Relaxed structures from a DFT study of Zn on Nb's site at the 1/2⟨111⟩ edge dislocation in Nb (Im-3m)

They can include metastable forms and reference structures, such as a clean host or a free molecule. Learned potentials proposed many of the starting structures, and made any amorphous part.

The defect in the dipole's cell (Nb413Zn), relaxed in PBEsol with the first 231 atoms held:
414
Lattice="32.6508 0 0 0.5205 27.8185 -2.6723 0 0 8.0168" pbc="T T T"
Nb 0.674 17.587 -1.374
Nb 3.41 17.716 -1.375
Nb 6.192 17.789 -1.361
Nb 23.793 21.912 -1.389
Nb 20.648 22.086 -1.402
Nb 17.668 22.239 -1.383
Nb 14.759 22.342 -1.365
Nb 11.879 22.409 -1.353
Nb 17.927 26.644 -1.361
Nb 14.924 26.809 -1.356
Nb 11.954 26.943 -1.353
Nb 9.033 27.004 -1.351
Nb 17.246 17.505 -1.334
Nb 14.547 17.658 -1.321
Nb 8.995 17.804 -1.336
Nb 11.789 17.762 -1.32
Nb 27.051 21.976 -1.275
Nb 30.101 22.166 -1.311
Nb 33.038 22.281 -1.326
Nb 3.279 22.367 -1.34
Nb 6.155 22.422 -1.344
Nb 9.017 22.437 -1.348
Nb 3.171 26.859 -1.346
Nb 6.121 26.969 -1.348
Nb 6.39 5.885 -0.086
Nb 21.847 19.557 -0.133
Nb 19.237 19.814 -0.052
Nb 19.835 24.319 -0.05
Nb 15.481 1.141 0.003
Nb 3.584 1.307 -0.032
Nb 12.477 1.31 0.004
Nb 6.557 1.438 -0.029
Nb 9.505 1.443 -0.002
Nb 12.765 5.692 0.037
Nb 13.425 10.468 -0.014
Nb 5.356 10.669 -0.003
Nb 10.761 10.688 -0.009
Nb 8.059 10.792 -0.005
Nb 16.256 15.135 0.001
Nb 2.559 15.285 -0.034
Nb 13.566 15.306 0.016
Nb 5.293 15.411 -0.029
Nb 10.831 15.423 0.014
Nb 8.061 15.461 -0.008
Nb 24.396 19.438 -0.031
Nb 29.54 19.783 0.025
Nb 32.262 19.936 -0.008
Nb 2.405 20.04 -0.023
Nb 16.51 19.962 -0.017
Nb 5.227 20.105 -0.019
Nb 8.063 20.132 -0.009
Nb 10.899 20.116 -0.001
Nb 13.72 20.061 -0.001
Nb 25.882 24.14 0.009
Nb 22.866 24.154 -0.032
Nb 28.912 24.283 0.028
Nb 16.822 24.494 -0.044
Nb 31.93 24.455 0.021
Nb 2.25 24.59 0.007
Nb 13.863 24.626 -0.031
Nb 5.172 24.683 -0.001
Nb 8.065 24.728 -0.011
Nb 10.952 24.707 -0.021
Nb 9.659 5.895 0.06
Nb 26.941 19.523 0.104
Nb 4.67 8.166 1.25
Nb 7.227 8.385 1.241
Nb 5.515 3.633 1.29
Nb 8.533 3.694 1.328
Nb 4.395 12.996 1.317
Nb 12.624 12.958 1.338
Nb 7.131 13.103 1.322
Nb 9.905 13.091 1.343
Nb 18.135 17.444 1.333
Nb 31.532 17.478 1.306
Nb 1.579 17.634 1.296
Nb 15.454 17.611 1.349
Nb 4.333 17.747 1.3
Nb 7.125 17.8 1.319
Nb 9.928 17.796 1.343
Nb 24.929 21.908 1.348
Nb 21.684 22.006 1.252
Nb 18.651 22.197 1.285
Nb 1.353 22.313 1.34
Nb 15.723 22.312 1.301
Nb 4.239 22.39 1.33
Nb 7.11 22.431 1.327
Nb 9.97 22.432 1.323
Nb 12.837 22.391 1.317
Nb 1.178 26.762 1.334
Nb 15.924 26.755 1.314
Nb 4.16 26.903 1.324
Nb 12.938 26.906 1.319
Nb 7.095 26.991 1.324
Nb 10.002 26.994 1.32
Nb 14.587 3.4 1.363
Nb 11.556 3.588 1.361
Nb 12.324 8.103 1.392
Nb 9.76 8.363 1.449
Nb 12.713 17.734 1.354
Nb 28.094 22.053 1.379
Nb 31.087 22.209 1.356
Nb 22.695 19.476 2.53
Nb 4.579 1.356 2.639
Nb 7.54 1.46 2.65
Nb 4.307 5.744 2.611
Nb 7.445 5.911 2.619
Nb 3.465 15.334 2.638
Nb 6.213 15.436 2.649
Nb 20.125 19.745 2.602
Nb 17.428 19.921 2.644
Nb 3.344 20.066 2.65
Nb 20.848 24.253 2.623
Nb 17.82 24.44 2.623
Nb 14.843 24.587 2.638
Nb 11.918 24.685 2.648
Nb 13.477 1.254 2.675
Nb 10.491 1.409 2.674
Nb 13.761 5.641 2.702
Nb 10.708 5.841 2.738
Nb 11.655 10.622 2.663
Nb 6.257 10.727 2.669
Nb 8.96 10.781 2.669
Nb 14.467 15.253 2.684
Nb 11.748 15.392 2.689
Nb 8.987 15.458 2.673
Nb 25.23 19.433 2.723
Nb 27.786 19.622 2.747
Nb 30.434 19.843 2.684
Nb 0.537 19.975 2.656
Nb 14.654 20.033 2.669
Nb 6.172 20.118 2.656
Nb 9.008 20.131 2.667
Nb 11.842 20.102 2.672
Nb 23.873 24.131 2.653
Nb 26.89 24.174 2.693
Nb 29.923 24.346 2.7
Nb 32.925 24.504 2.688
Nb 3.228 24.626 2.676
Nb 6.139 24.705 2.668
Nb 9.026 24.729 2.659
Nb 5.519 8.267 3.889
Nb 22.733 21.94 3.919
Nb 3.492 3.516 3.958
Nb 12.568 3.525 4.036
Nb 6.523 3.672 3.973
Nb 9.539 3.677 4.014
Nb 13.208 8.029 4.043
Nb 8.07 8.384 3.988
Nb 13.518 12.897 4.004
Nb 5.299 13.046 3.986
Nb 8.057 13.111 4.001
Nb 10.819 13.059 4.019
Nb 19.022 17.378 4
Nb 32.425 17.535 3.974
Nb 16.354 17.561 4.016
Nb 2.492 17.678 3.969
Nb 13.632 17.699 4.026
Nb 5.261 17.772 3.977
Nb 8.06 17.805 4
Nb 10.86 17.782 4.021
Nb 19.643 22.148 3.95
Nb 29.106 22.117 4.04
Nb 32.066 22.247 4.025
Nb 2.317 22.342 4.008
Nb 16.693 22.278 3.967
Nb 5.198 22.408 4.001
Nb 8.063 22.436 3.999
Nb 10.923 22.423 3.994
Nb 13.797 22.369 3.985
Nb 16.925 26.699 3.984
Nb 2.176 26.812 4.002
Nb 5.144 26.94 3.997
Nb 13.928 26.86 3.991
Nb 8.065 27.003 3.995
Nb 10.976 26.972 3.992
Nb 10.613 8.295 4.126
Nb 26.003 21.923 4.066
Nb 23.555 19.439 5.239
Nb 20.999 19.66 5.246
Nb 14.479 1.197 5.348
Nb 2.585 1.254 5.315
Nb 5.571 1.402 5.312
Nb 11.483 1.362 5.349
Nb 8.523 1.462 5.334
Nb 5.342 5.82 5.266
Nb 12.541 10.544 5.335
Nb 4.464 10.599 5.34
Nb 9.86 10.743 5.339
Nb 7.158 10.771 5.339
Nb 1.658 15.23 5.313
Nb 4.376 15.377 5.312
Nb 7.136 15.454 5.328
Nb 18.34 19.873 5.304
Nb 31.343 19.893 5.346
Nb 1.47 20.009 5.324
Nb 15.585 20 5.336
Nb 4.285 20.088 5.324
Nb 7.117 20.128 5.332
Nb 9.954 20.126 5.343
Nb 12.782 20.083 5.344
Nb 24.876 24.126 5.34
Nb 21.859 24.197 5.301
Nb 18.825 24.383 5.294
Nb 15.83 24.543 5.306
Nb 4.203 24.656 5.346
Nb 7.102 24.72 5.337
Nb 9.988 24.722 5.328
Nb 12.888 24.658 5.317
Nb 11.752 5.76 5.393
Nb 8.58 5.912 5.356
Nb 15.363 15.196 5.351
Nb 9.91 15.445 5.353
Nb 12.66 15.353 5.362
Nb 26.088 19.455 5.444
Nb 28.654 19.71 5.388
Nb 27.899 24.223 5.37
Nb 30.93 24.403 5.37
Nb 1.266 24.55 5.356
Nb 4.504 3.579 6.631
Nb 6.368 8.347 6.551
Nb 13.58 3.459 6.709
Nb 10.547 3.64 6.699
Nb 7.53 3.692 6.659
Nb 8.903 8.386 6.742
Nb 14.409 12.833 6.669
Nb 3.497 12.938 6.667
Nb 11.725 13.014 6.689
Nb 6.211 13.083 6.66
Nb 8.982 13.107 6.681
Nb 11.458 8.194 6.768
Nb 25.285 17.038 -1.354
Nb 22.584 17.094 -1.352
Nb 27.982 17.195 -1.357
Nb 30.641 17.414 -1.363
Nb 20.928 26.477 -1.361
Nb 19.908 17.302 -1.349
Nb 23.889 26.365 -1.349
Nb 26.841 26.405 -1.329
Nb 29.823 26.551 -1.33
Nb 32.827 26.711 -1.335
Nb 3.3 5.685 -0.051
Nb 24.355 0.817 -0.008
Nb 21.442 0.862 -0.005
Nb 27.27 0.874 -0.013
Nb 18.484 0.979 -0.003
Nb 30.229 0.998 -0.018
Nb 0.577 1.149 -0.027
Nb 21.51 5.411 -0.013
Nb 24.363 5.379 -0.01
Nb 27.2 5.436 -0.025
Nb 18.63 5.463 0
Nb 30.081 5.486 -0.02
Nb 0.343 5.561 -0.032
Nb 15.728 5.555 0.018
Nb 21.58 10.046 -0.041
Nb 24.368 10.023 -0.017
Nb 27.156 10.027 0
Nb 18.805 10.136 -0.045
Nb 29.927 10.121 0.02
Nb 16.091 10.279 -0.032
Nb 32.667 10.267 0.018
Nb 2.694 10.446 0.001
Nb 24.378 14.707 -0.02
Nb 21.62 14.772 -0.034
Nb 27.141 14.756 -0.004
Nb 18.927 14.946 -0.018
Nb 29.842 14.922 -0.015
Nb 32.517 15.108 -0.025
Nb 23.392 3.083 1.339
Nb 26.276 3.129 1.309
Nb 17.576 3.25 1.349
Nb 20.508 3.151 1.34
Nb 29.186 3.186 1.312
Nb 32.128 3.305 1.301
Nb 2.477 3.456 1.286
Nb 20.606 7.729 1.297
Nb 23.435 7.699 1.272
Nb 26.249 7.705 1.348
Nb 17.781 7.798 1.315
Nb 29.075 7.753 1.333
Nb 31.889 7.835 1.339
Nb 15.009 7.915 1.344
Nb 2.004 7.958 1.307
Nb 20.69 12.437 1.294
Nb 23.443 12.38 1.321
Nb 26.214 12.362 1.325
Nb 28.977 12.47 1.349
Nb 17.978 12.586 1.3
Nb 31.68 12.624 1.343
Nb 1.709 12.811 1.333
Nb 15.299 12.769 1.318
Nb 23.482 17.047 1.318
Nb 26.184 17.077 1.316
Nb 20.791 17.226 1.321
Nb 28.868 17.273 1.317
Nb 21.92 26.429 1.313
Nb 24.873 26.357 1.334
Nb 27.832 26.451 1.344
Nb 18.931 26.587 1.311
Nb 30.824 26.604 1.342
Nb 1.582 1.2 2.643
Nb 31.054 5.503 2.649
Nb 1.323 5.599 2.633
Nb 22.525 10.014 2.636
Nb 19.729 10.097 2.626
Nb 16.989 10.225 2.634
Nb 22.534 14.734 2.642
Nb 19.821 14.881 2.649
Nb 0.759 15.171 2.644
Nb 22.421 0.839 2.668
Nb 25.323 0.823 2.663
Nb 19.478 0.933 2.668
Nb 28.247 0.909 2.659
Nb 31.227 1.044 2.652
Nb 16.484 1.086 2.673
Nb 19.597 5.442 2.667
Nb 22.482 5.41 2.657
Nb 25.314 5.399 2.658
Nb 28.155 5.442 2.661
Nb 16.701 5.522 2.684
Nb 25.306 10.016 2.664
Nb 28.079 10.05 2.689
Nb 30.854 10.168 2.693
Nb 0.911 10.32 2.684
Nb 14.312 10.4 2.653
Nb 3.577 10.52 2.668
Nb 25.303 14.711 2.659
Nb 28.046 14.803 2.667
Nb 30.733 14.984 2.654
Nb 17.147 15.072 2.667
Nb 21.471 3.121 4.005
Nb 24.364 3.108 4.006
Nb 27.251 3.118 3.976
Nb 18.559 3.213 4.017
Nb 30.157 3.224 3.979
Nb 15.592 3.346 4.031
Nb 0.472 3.35 3.967
Nb 21.538 7.715 3.988
Nb 24.369 7.694 3.974
Nb 27.183 7.718 4.05
Nb 18.718 7.771 3.978
Nb 30.004 7.775 4.024
Nb 0.168 7.87 3.998
Nb 15.929 7.872 4.003
Nb 2.905 8.015 3.966
Nb 24.381 12.345 3.998
Nb 21.603 12.407 3.968
Nb 27.149 12.413 4
Nb 18.879 12.529 3.969
Nb 29.883 12.514 4.02
Nb 16.192 12.707 3.984
Nb 32.578 12.688 4.013
Nb 2.602 12.875 4
Nb 24.383 17.029 3.989
Nb 27.087 17.127 3.985
Nb 21.683 17.153 3.995
Nb 29.754 17.349 3.986
Nb 22.907 26.39 3.988
Nb 25.856 26.375 4.013
Nb 19.934 26.534 3.982
Nb 28.824 26.5 4.017
Nb 31.823 26.661 4.014
Nb 23.387 0.824 5.34
Nb 26.294 0.843 5.334
Nb 20.463 0.895 5.342
Nb 29.238 0.949 5.332
Nb 17.488 1.033 5.344
Nb 32.229 1.095 5.321
Nb 20.567 5.433 5.337
Nb 23.429 5.411 5.341
Nb 26.265 5.387 5.326
Nb 17.67 5.489 5.347
Nb 29.13 5.454 5.332
Nb 32.025 5.53 5.315
Nb 2.307 5.638 5.3
Nb 23.452 10.002 5.327
Nb 26.24 10.033 5.345
Nb 20.663 10.061 5.301
Nb 17.895 10.179 5.3
Nb 15.198 10.336 5.319
Nb 23.453 14.714 5.32
Nb 26.225 14.727 5.34
Nb 20.719 14.824 5.317
Nb 28.947 14.858 5.337
Nb 18.037 15.009 5.334
Nb 31.626 15.048 5.323
Nb 14.747 5.596 5.368
Nb 29.017 10.094 5.363
Nb 31.768 10.216 5.364
Nb 1.805 10.382 5.351
Nb 31.137 3.263 6.649
Nb 1.472 3.401 6.634
Nb 3.794 8.083 6.622
Nb 19.783 12.478 6.638
Nb 22.446 3.123 6.677
Nb 25.318 3.107 6.666
Nb 19.538 3.179 6.686
Nb 28.202 3.175 6.656
Nb 16.586 3.295 6.698
Nb 19.632 7.749 6.651
Nb 22.468 7.703 6.656
Zn 25.309 7.696 6.669
Nb 28.147 7.731 6.681
Nb 16.852 7.833 6.666
Nb 30.976 7.805 6.686
Nb 1.089 7.911 6.663
Nb 14.101 7.967 6.7
Nb 22.536 12.368 6.65
Nb 25.299 12.356 6.67
Nb 28.052 12.417 6.685
Nb 17.083 12.646 6.651
Nb 30.783 12.565 6.691
Nb 0.818 12.749 6.681

The host alone in the perfect supercell (Nb216), relaxed in PBEsol:
216
Lattice="22.6749 0 0 11.3375 20.8283 4.0084 0 0 8.0168" pbc="T T T"
Nb 0 0 0
Nb 2.834 0 0
Nb 5.669 0 0
Nb 8.503 0 0
Nb 11.337 0 0
Nb 14.172 0 0
Nb 17.006 0 0
Nb 19.84 0 0
Nb 1.89 2.314 1.336
Nb 4.724 2.314 1.336
Nb 7.558 2.314 1.336
Nb 10.393 2.314 1.336
Nb 13.227 2.314 1.336
Nb 16.061 2.314 1.336
Nb 18.896 2.314 1.336
Nb 21.73 2.314 1.336
Nb 4.724 6.943 1.336
Nb 7.558 6.943 1.336
Nb 10.393 6.943 1.336
Nb 13.227 6.943 1.336
Nb 16.061 6.943 1.336
Nb 18.896 6.943 1.336
Nb 21.73 6.943 1.336
Nb 24.565 6.943 1.336
Nb 0.945 0 2.672
Nb 3.779 0 2.672
Nb 6.614 0 2.672
Nb 9.448 0 2.672
Nb 12.282 0 2.672
Nb 15.117 0 2.672
Nb 17.951 0 2.672
Nb 20.785 0 2.672
Nb 3.779 4.628 2.672
Nb 6.614 4.628 2.672
Nb 9.448 4.628 2.672
Nb 12.282 4.628 2.672
Nb 15.117 4.628 2.672
Nb 17.951 4.628 2.672
Nb 20.785 4.628 2.672
Nb 23.62 4.628 2.672
Nb 6.614 9.257 2.672
Nb 9.448 9.257 2.672
Nb 12.282 9.257 2.672
Nb 15.117 9.257 2.672
Nb 17.951 9.257 2.672
Nb 20.785 9.257 2.672
Nb 23.62 9.257 2.672
Nb 26.454 9.257 2.672
Nb 9.448 13.886 2.672
Nb 12.282 13.886 2.672
Nb 15.117 13.886 2.672
Nb 17.951 13.886 2.672
Nb 20.785 13.886 2.672
Nb 23.62 13.886 2.672
Nb 26.454 13.886 2.672
Nb 29.288 13.886 2.672
Nb 2.834 2.314 4.008
Nb 5.669 2.314 4.008
Nb 8.503 2.314 4.008
Nb 11.337 2.314 4.008
Nb 14.172 2.314 4.008
Nb 17.006 2.314 4.008
Nb 19.84 2.314 4.008
Nb 22.675 2.314 4.008
Nb 5.669 6.943 4.008
Nb 8.503 6.943 4.008
Nb 11.337 6.943 4.008
Nb 14.172 6.943 4.008
Nb 17.006 6.943 4.008
Nb 19.84 6.943 4.008
Nb 22.675 6.943 4.008
Nb 25.509 6.943 4.008
Nb 8.503 11.571 4.008
Nb 11.337 11.571 4.008
Nb 14.172 11.571 4.008
Nb 17.006 11.571 4.008
Nb 19.84 11.571 4.008
Nb 22.675 11.571 4.008
Nb 25.509 11.571 4.008
Nb 28.344 11.571 4.008
Nb 11.337 16.2 4.008
Nb 14.172 16.2 4.008
Nb 17.006 16.2 4.008
Nb 19.84 16.2 4.008
Nb 22.675 16.2 4.008
Nb 25.509 16.2 4.008
Nb 28.344 16.2 4.008
Nb 31.178 16.2 4.008
Nb 1.89 0 5.345
Nb 4.724 0 5.345
Nb 7.558 0 5.345
Nb 10.393 0 5.345
Nb 13.227 0 5.345
Nb 16.061 0 5.345
Nb 18.896 0 5.345
Nb 21.73 0 5.345
Nb 4.724 4.628 5.345
Nb 7.558 4.628 5.345
Nb 10.393 4.628 5.345
Nb 13.227 4.628 5.345
Nb 16.061 4.628 5.345
Nb 18.896 4.628 5.345
Nb 21.73 4.628 5.345
Nb 24.564 4.628 5.345
Nb 7.558 9.257 5.345
Nb 10.393 9.257 5.345
Nb 13.227 9.257 5.345
Nb 16.061 9.257 5.345
Nb 18.896 9.257 5.345
Nb 21.73 9.257 5.345
Nb 24.565 9.257 5.345
Nb 27.399 9.257 5.345
Nb 7.558 13.886 5.345
Nb 10.393 13.886 5.345
Nb 13.227 13.886 5.344
Nb 16.061 13.886 5.345
Nb 18.896 13.886 5.345
Nb 21.73 13.886 5.345
Nb 24.564 13.886 5.345
Nb 27.399 13.886 5.345
Nb 10.393 18.514 5.345
Nb 13.227 18.514 5.345
Nb 16.061 18.514 5.345
Nb 18.896 18.514 5.345
Nb 21.73 18.514 5.345
Nb 24.564 18.514 5.345
Nb 27.399 18.514 5.344
Nb 30.233 18.514 5.345
Nb 3.779 2.314 6.681
Nb 6.613 2.314 6.681
Nb 9.448 2.314 6.681
Nb 12.282 2.314 6.681
Nb 15.117 2.314 6.681
Nb 17.951 2.314 6.681
Nb 20.785 2.314 6.681
Nb 23.62 2.314 6.681
Nb 3.779 6.943 6.681
Nb 6.613 6.943 6.681
Nb 9.448 6.943 6.681
Nb 12.282 6.943 6.681
Nb 15.117 6.943 6.681
Nb 17.951 6.943 6.681
Nb 20.785 6.943 6.681
Nb 23.62 6.943 6.681
Nb 6.614 11.571 6.681
Nb 9.448 11.571 6.681
Nb 12.282 11.571 6.681
Nb 15.117 11.571 6.681
Nb 17.951 11.571 6.681
Nb 20.785 11.571 6.681
Nb 23.62 11.571 6.681
Nb 26.454 11.571 6.681
Nb 9.448 16.2 6.681
Nb 12.282 16.2 6.681
Nb 15.117 16.2 6.681
Nb 17.951 16.2 6.681
Nb 20.785 16.2 6.681
Nb 23.62 16.2 6.681
Nb 26.454 16.2 6.681
Nb 29.288 16.2 6.681
Nb 2.834 4.628 8.017
Nb 5.669 4.628 8.017
Nb 8.503 4.628 8.017
Nb 11.338 4.628 8.017
Nb 14.172 4.628 8.017
Nb 17.006 4.628 8.017
Nb 19.84 4.628 8.017
Nb 22.675 4.628 8.017
Nb 5.669 9.257 8.017
Nb 8.503 9.257 8.017
Nb 11.338 9.257 8.017
Nb 14.172 9.257 8.017
Nb 17.006 9.257 8.017
Nb 19.84 9.257 8.017
Nb 22.675 9.257 8.017
Nb 25.509 9.257 8.017
Nb 8.503 13.886 8.017
Nb 11.337 13.886 8.017
Nb 14.172 13.886 8.017
Nb 17.006 13.886 8.017
Nb 19.84 13.886 8.017
Nb 22.675 13.886 8.017
Nb 25.509 13.886 8.017
Nb 28.344 13.886 8.017
Nb 11.337 18.514 8.017
Nb 14.172 18.514 8.017
Nb 17.006 18.514 8.017
Nb 19.84 18.514 8.017
Nb 22.675 18.514 8.017
Nb 25.509 18.514 8.017
Nb 28.344 18.514 8.017
Nb 31.178 18.514 8.017
Nb 7.558 11.571 9.353
Nb 10.393 11.571 9.353
Nb 13.227 11.571 9.353
Nb 16.061 11.571 9.353
Nb 18.896 11.571 9.353
Nb 21.73 11.571 9.353
Nb 24.564 11.571 9.353
Nb 27.399 11.571 9.353
Nb 10.393 16.2 9.353
Nb 13.227 16.2 9.353
Nb 16.061 16.2 9.353
Nb 18.896 16.2 9.353
Nb 21.73 16.2 9.353
Nb 24.564 16.2 9.353
Nb 27.399 16.2 9.353
Nb 30.233 16.2 9.353
Nb 12.282 18.514 10.689
Nb 15.117 18.514 10.689
Nb 17.951 18.514 10.689
Nb 20.785 18.514 10.689
Nb 23.62 18.514 10.689
Nb 26.454 18.514 10.689
Nb 29.288 18.514 10.689
Nb 32.123 18.514 10.689

The defect in the perfect supercell (Nb215Zn), relaxed in PBEsol with the first 40 atoms held:
216
Lattice="22.6749 0 0 11.3375 20.8283 4.0084 0 0 8.0168" pbc="T T T"
Nb 14.172 0 0
Nb 15.117 0 2.672
Nb 15.117 9.257 2.672
Nb 9.448 13.886 2.672
Nb 12.282 13.886 2.672
Nb 15.117 13.886 2.672
Nb 17.951 13.886 2.672
Nb 14.172 2.314 4.008
Nb 14.172 6.943 4.008
Nb 14.172 11.571 4.008
Nb 22.675 16.2 4.008
Nb 25.509 16.2 4.008
Nb 28.344 16.2 4.008
Nb 13.227 0 5.345
Nb 13.227 9.257 5.345
Nb 10.393 13.886 5.345
Nb 13.227 13.886 5.345
Nb 16.061 13.886 5.345
Nb 18.896 13.886 5.345
Nb 24.565 18.514 5.345
Nb 27.399 18.514 5.345
Nb 12.282 11.571 6.681
Nb 15.117 11.571 6.681
Nb 20.785 16.2 6.681
Nb 23.62 16.2 6.681
Nb 26.454 16.2 6.681
Nb 29.288 16.2 6.681
Nb 14.172 9.257 8.017
Nb 11.338 13.886 8.017
Nb 14.172 13.886 8.017
Nb 17.006 13.886 8.017
Nb 25.509 18.514 8.017
Nb 13.227 11.571 9.353
Nb 16.061 11.571 9.353
Nb 21.73 16.2 9.353
Nb 24.565 16.2 9.353
Nb 27.399 16.2 9.353
Nb 30.233 16.2 9.353
Nb 23.62 18.514 10.689
Nb 26.454 18.514 10.689
Nb 8.498 0.007 0.001
Nb 11.336 0.002 0.002
Nb 1.887 2.308 1.335
Nb 4.704 2.34 1.331
Nb 7.538 2.325 1.341
Nb 10.387 2.314 1.343
Nb 13.228 2.315 1.338
Nb 16.064 2.315 1.332
Nb 18.898 2.317 1.332
Nb 21.739 2.32 1.329
Nb 7.538 6.929 1.339
Nb 10.386 6.944 1.344
Nb 13.227 6.942 1.338
Nb 23.637 4.628 2.623
Nb 3.775 0.02 2.662
Nb 6.617 0.001 2.678
Nb 9.442 0.005 2.674
Nb 12.277 0.002 2.673
Nb 17.956 0.003 2.67
Nb 20.79 0.005 2.671
Nb 3.775 4.628 2.696
Nb 6.606 4.629 2.673
Nb 9.444 4.628 2.683
Nb 12.28 4.628 2.675
Nb 15.118 4.628 2.671
Nb 17.957 4.63 2.671
Nb 20.807 4.628 2.654
Nb 26.447 9.239 2.663
Nb 6.617 9.255 2.674
Nb 9.443 9.253 2.676
Nb 12.276 9.254 2.673
Nb 17.955 9.256 2.67
Nb 20.789 9.253 2.671
Nb 23.616 9.268 2.682
Nb 20.786 13.886 2.672
Nb 23.619 13.882 2.674
Nb 29.288 13.883 2.671
Nb 2.835 2.322 4.01
Nb 5.644 2.33 4.017
Nb 8.494 2.319 4.014
Nb 11.337 2.316 4.012
Nb 17.009 2.316 4.004
Nb 19.85 2.32 4.003
Nb 22.7 2.329 4.001
Nb 5.644 6.928 4.016
Nb 8.494 6.937 4.014
Nb 11.335 6.941 4.012
Nb 17.007 6.942 4.005
Nb 19.85 6.939 4.003
Nb 22.699 6.928 4.001
Nb 25.508 6.935 4.006
Nb 8.502 11.569 4.007
Nb 11.338 11.571 4.009
Nb 17.006 11.572 4.007
Nb 19.843 11.57 4.008
Nb 22.676 11.567 4.009
Nb 25.507 11.568 4.008
Nb 28.339 11.565 4.007
Nb 11.338 16.202 4.011
Nb 14.172 16.201 4.009
Nb 17.006 16.202 4.008
Nb 19.839 16.205 4.011
Nb 31.18 16.203 4.008
Nb 7.555 0.005 5.346
Nb 10.389 0.002 5.347
Nb 16.067 0.003 5.344
Nb 18.901 0.005 5.341
Nb 21.728 0.002 5.343
Nb 10.388 4.627 5.346
Nb 13.226 4.629 5.345
Nb 16.064 4.629 5.341
Nb 18.901 4.629 5.334
Nb 21.738 4.629 5.344
Nb 24.569 4.63 5.321
Nb 7.554 9.252 5.345
Nb 10.388 9.255 5.347
Nb 16.067 9.255 5.344
Nb 18.901 9.253 5.343
Nb 21.727 9.257 5.338
Nb 27.403 9.271 5.332
Nb 7.557 13.886 5.344
Nb 21.73 13.885 5.346
Nb 24.564 13.886 5.345
Nb 27.399 13.882 5.341
Nb 10.393 18.518 5.344
Nb 13.228 18.518 5.344
Nb 16.061 18.521 5.343
Nb 18.892 18.52 5.343
Nb 21.727 18.518 5.345
Nb 30.233 18.514 5.345
Nb 1.897 0.018 5.353
Nb 4.707 4.629 5.393
Nb 7.537 4.629 5.363
Nb 24.569 9.238 5.354
Nb 3.78 2.313 6.683
Nb 6.605 2.318 6.687
Nb 9.446 2.316 6.684
Nb 12.281 2.314 6.684
Nb 15.117 2.315 6.678
Nb 17.958 2.314 6.673
Nb 20.806 2.328 6.678
Nb 23.638 2.34 6.686
Nb 3.781 6.95 6.681
Nb 6.606 6.938 6.688
Nb 9.446 6.941 6.685
Nb 12.281 6.942 6.684
Nb 15.116 6.942 6.679
Nb 17.957 6.944 6.674
Nb 20.806 6.932 6.676
Nb 23.639 6.919 6.686
Nb 6.614 11.567 6.681
Nb 9.449 11.571 6.68
Nb 17.954 11.568 6.681
Nb 20.789 11.566 6.682
Nb 23.621 11.565 6.682
Nb 26.454 11.567 6.681
Nb 9.449 16.2 6.681
Nb 12.283 16.204 6.684
Nb 15.117 16.201 6.68
Nb 17.951 16.201 6.679
Nb 12.279 20.815 6.693
Nb 0.012 0.019 8.019
Nb 2.835 0.012 8.015
Nb 5.656 0.021 8.016
Nb 17.009 0.002 8.015
Nb 19.848 0.007 8.016
Zn 2.834 4.629 8.017
Nb 5.673 4.625 8.024
Nb 8.521 4.629 8.027
Nb 11.334 4.628 8.02
Nb 14.172 4.628 8.017
Nb 17.01 4.629 8.013
Nb 19.823 4.628 8.007
Nb 22.67 4.633 8.01
Nb 5.657 9.238 8.014
Nb 8.496 9.25 8.018
Nb 22.688 9.236 8.017
Nb 25.509 9.246 8.019
Nb 11.334 9.255 8.019
Nb 17.008 9.255 8.015
Nb 19.846 9.25 8.015
Nb 8.501 13.883 8.017
Nb 19.842 13.881 8.015
Nb 22.676 13.884 8.018
Nb 25.509 13.885 8.016
Nb 28.343 13.884 8.015
Nb 11.342 18.521 8.018
Nb 14.174 18.519 8.017
Nb 17.005 18.519 8.016
Nb 19.838 18.515 8.018
Nb 22.674 18.514 8.018
Nb 28.344 18.515 8.016
Nb 31.18 18.517 8.018
Nb 4.706 6.918 9.347
Nb 16.063 6.943 9.35
Nb 18.899 6.942 9.349
Nb 21.738 6.939 9.347
Nb 16.066 20.818 9.343
Nb 24.563 6.944 9.35
Nb 7.556 11.567 9.351
Nb 10.39 11.568 9.353
Nb 18.897 11.571 9.352
Nb 21.731 11.566 9.35
Nb 24.564 11.568 9.352
Nb 27.398 11.565 9.352
Nb 10.394 16.203 9.354
Nb 13.228 16.2 9.355
Nb 16.062 16.204 9.351
Nb 18.895 16.2 9.354
Nb 26.453 13.886 10.687
Nb 12.284 18.521 10.69
Nb 15.118 18.517 10.69
Nb 17.951 18.52 10.692
Nb 20.784 18.515 10.69
Nb 29.291 18.517 10.689
Nb 32.125 18.518 10.691
